Relaxed structures: Fm-3m HfO2(110) on Pa-3 MgSe2(110)

3 cells of HfO2(110) on 1 of MgSe2(110), with [1-1-2] along [001]; the film is strained by +4.4% and +4.4% in the plane and −3.5% along its normal. The learned potential PET-MAD placed the film on the substrate, for up to three pairs of terminations. DFT then relaxed up to 6 Å on each side of the interface, with the rest of the substrate held and the rest of the film rigid, and the same atoms of each slab alone.

The interface (33 Hf, 16 Mg, 66 O and 32 Se atoms), relaxed in r2SCAN+rVV10:
147
Lattice="6.4411 0 0 0 9.1091 0 0 0 50.4" pbc="T T F"
Se 5.458 2.262 6.715
Se 5.722 5.902 7.653
Se 0.795 7.771 7.717
Mg 3.246 2.304 8.059
Mg 3.304 6.923 8.136
Se 0.571 2.331 8.539
Se 3.967 0.098 9.126
Mg 6.397 4.597 9.923
Mg 0.112 9.101 9.969
Se 2.466 5.49 10.092
Se 3.917 3.616 10.166
Se 2.553 9.108 11.065
Se 5.768 6.844 11.33
Se 5.755 1.307 12.323
Mg 3.22 2.277 12.323
Se 0.686 3.248 12.323
Mg 3.22 6.832 12.323
Se 0.686 6.832 13.293
Se 3.907 4.554 13.63
Mg 0 0 14.6
Se 2.534 0.97 14.6
Mg 0 4.554 14.6
Se 3.907 8.139 14.6
Se 2.534 4.554 15.571
Se 5.755 2.277 15.907
Mg 3.22 2.277 16.878
Se 5.755 5.862 16.878
Mg 3.22 6.832 16.878
Se 0.686 7.802 16.878
Se 0.686 2.277 17.848
Se 3.907 0 18.184
Se 3.948 3.583 19.107
Mg 0.01 4.563 19.119
Se 2.546 5.506 19.12
Mg 6.427 0.022 19.208
Se 2.542 0.03 20.132
Se 5.783 6.84 20.517
Se 0.828 3.122 21.233
Mg 3.408 2.278 21.437
Mg 3.167 6.864 21.354
Se 5.887 1.219 21.604
Se 0.689 6.786 22.492
Se 3.886 4.676 22.552
Mg 6.42 4.324 23.315
Se 4.013 8.154 23.629
Se 2.717 1.037 23.9
Mg 0.313 8.89 24.267
Se 2.506 4.239 24.42
O 5.711 3.2 24.637
O 1.29 7.874 25.841
O 5.799 0.532 25.966
Hf 3.841 8.977 26.279
Hf 5.732 2.674 26.41
Hf 1.886 5.958 26.356
O 3.752 6.796 26.416
O 1.058 4.01 26.575
O 3.736 1.958 26.794
Hf 0.563 8.774 27.626
O 0.458 6.48 27.822
O 0.661 1.81 27.903
Hf 2.359 3.045 27.883
O 5.058 3.942 27.915
O 2.603 9.042 27.888
O 2.767 5.135 28.09
Hf 4.654 6.111 28.134
O 5 8.286 28.072
O 3.284 2.319 29.601
O 1.012 8.283 29.646
Hf 3.663 0.041 29.717
O 1.177 3.869 29.667
Hf 1.351 6.067 29.746
O 3.423 6.933 29.69
Hf 5.699 3.041 29.755
O 5.638 5.43 29.811
O 5.411 1.014 29.883
O 2.468 0.722 31.441
O 0.356 2.216 31.441
Hf 2.486 2.987 31.441
O 4.615 3.759 31.441
O 2.503 5.252 31.441
Hf 4.633 6.023 31.441
O 0.321 6.795 31.441
O 4.651 8.288 31.441
Hf 0.339 9.06 31.441
O 5.689 0.722 33.159
O 3.577 2.216 33.159
Hf 5.707 2.987 33.159
O 1.395 3.759 33.159
O 5.724 5.252 33.159
Hf 1.413 6.023 33.159
O 3.542 6.795 33.159
O 1.43 8.288 33.159
Hf 3.559 9.06 33.159
O 2.468 0.722 34.878
O 0.356 2.216 34.877
Hf 2.486 2.987 34.877
O 4.615 3.759 34.878
O 2.503 5.252 34.877
Hf 4.633 6.023 34.877
O 0.321 6.795 34.878
O 4.651 8.288 34.877
Hf 0.339 9.06 34.877
O 5.689 0.722 36.596
O 3.577 2.216 36.596
Hf 5.707 2.987 36.596
O 1.395 3.759 36.596
O 5.724 5.252 36.596
Hf 1.413 6.023 36.596
O 3.542 6.795 36.596
O 1.43 8.288 36.596
Hf 3.559 9.06 36.596
O 2.468 0.722 38.314
O 0.356 2.216 38.314
Hf 2.486 2.987 38.314
O 4.615 3.759 38.314
O 2.503 5.252 38.314
Hf 4.633 6.023 38.314
O 0.321 6.795 38.314
O 4.651 8.288 38.314
Hf 0.339 9.06 38.314
O 3.904 1.972 39.94
Hf 5.723 2.943 39.909
O 6.051 5.008 39.94
Hf 1.429 5.979 39.909
O 1.756 8.044 39.94
Hf 3.576 9.016 39.909
O 6.022 0.521 40.15
O 1.728 3.558 40.15
O 3.875 6.594 40.15
O 6.303 2.589 41.858
O 2.009 5.625 41.858
O 4.156 8.661 41.858
O 1.923 1.109 41.983
O 4.07 4.145 41.983
O 6.217 7.181 41.983
Hf 6.402 0.22 42.206
Hf 2.108 3.256 42.206
Hf 4.255 6.293 42.206
Hf 3.116 0.266 43.377
Hf 5.263 3.302 43.377
Hf 0.969 6.338 43.377
O 5.302 1.021 43.669
O 3.314 2.403 43.703
O 1.008 4.057 43.669
O 5.461 5.439 43.703
O 3.155 7.093 43.669
O 1.167 8.476 43.703

The strained slab of Fm-3m HfO2(110) alone (33 Hf and 66 O atoms), relaxed in r2SCAN+rVV10:
99
Lattice="6.4411 0 0 0 9.1091 0 0 0 30.72" pbc="T T F"
O 5.316 0.999 6.606
O 3.344 2.408 6.567
O 1.025 4.049 6.611
O 5.481 5.439 6.573
O 3.202 7.118 6.6
O 1.179 8.456 6.576
Hf 3.167 0.249 6.893
Hf 5.296 3.299 6.898
Hf 0.99 6.336 6.898
Hf 6.434 0.208 8.065
Hf 2.142 3.24 8.059
Hf 4.282 6.287 8.064
O 1.982 1.077 8.297
O 4.128 4.116 8.316
O 6.271 7.145 8.324
O 6.358 2.551 8.39
O 2.076 5.611 8.384
O 4.22 8.636 8.401
O 6.037 0.55 10.108
O 1.744 3.587 10.101
O 3.885 6.62 10.108
O 3.891 1.968 10.297
Hf 5.697 2.928 10.32
O 6.042 5.002 10.298
Hf 1.405 5.966 10.318
O 1.744 8.042 10.295
Hf 3.551 9.002 10.324
O 2.456 0.735 11.928
O 0.345 2.228 11.928
Hf 2.474 2.999 11.928
O 4.603 3.771 11.928
O 2.492 5.264 11.928
Hf 4.621 6.036 11.928
O 0.309 6.807 11.928
O 4.639 8.301 11.928
Hf 0.327 9.072 11.928
O 5.677 0.735 13.647
O 3.565 2.228 13.646
Hf 5.695 2.999 13.646
O 1.383 3.771 13.647
O 5.712 5.264 13.646
Hf 1.401 6.036 13.646
O 3.53 6.807 13.647
O 1.418 8.301 13.646
Hf 3.548 9.072 13.646
O 2.456 0.735 15.365
O 0.345 2.228 15.365
Hf 2.474 2.999 15.365
O 4.603 3.771 15.365
O 2.492 5.264 15.365
Hf 4.621 6.036 15.365
O 0.309 6.807 15.365
O 4.639 8.301 15.365
Hf 0.327 9.072 15.365
O 5.677 0.735 17.084
O 3.565 2.228 17.083
Hf 5.695 2.999 17.083
O 1.383 3.771 17.084
O 5.712 5.264 17.083
Hf 1.401 6.036 17.083
O 3.53 6.807 17.084
O 1.418 8.301 17.083
Hf 3.548 9.072 17.083
O 2.456 0.735 18.802
O 0.345 2.228 18.801
Hf 2.474 2.999 18.802
O 4.603 3.771 18.802
O 2.492 5.264 18.801
Hf 4.621 6.036 18.802
O 0.309 6.807 18.802
O 4.639 8.301 18.801
Hf 0.327 9.072 18.802
O 3.892 1.984 20.427
Hf 5.711 2.955 20.396
O 6.039 5.02 20.427
Hf 1.417 5.992 20.396
O 1.745 8.057 20.427
Hf 3.564 9.028 20.396
O 6.01 0.533 20.637
O 1.716 3.57 20.637
O 3.863 6.606 20.637
O 6.292 2.601 22.346
O 1.998 5.637 22.346
O 4.145 8.674 22.346
O 1.911 1.121 22.47
O 4.059 4.157 22.47
O 6.205 7.193 22.47
Hf 6.39 0.232 22.693
Hf 2.096 3.269 22.693
Hf 4.243 6.305 22.693
Hf 3.105 0.278 23.864
Hf 5.252 3.314 23.864
Hf 0.958 6.351 23.864
O 5.29 1.033 24.157
O 3.302 2.415 24.19
O 0.996 4.069 24.157
O 5.449 5.452 24.19
O 3.143 7.106 24.157
O 1.155 8.488 24.19
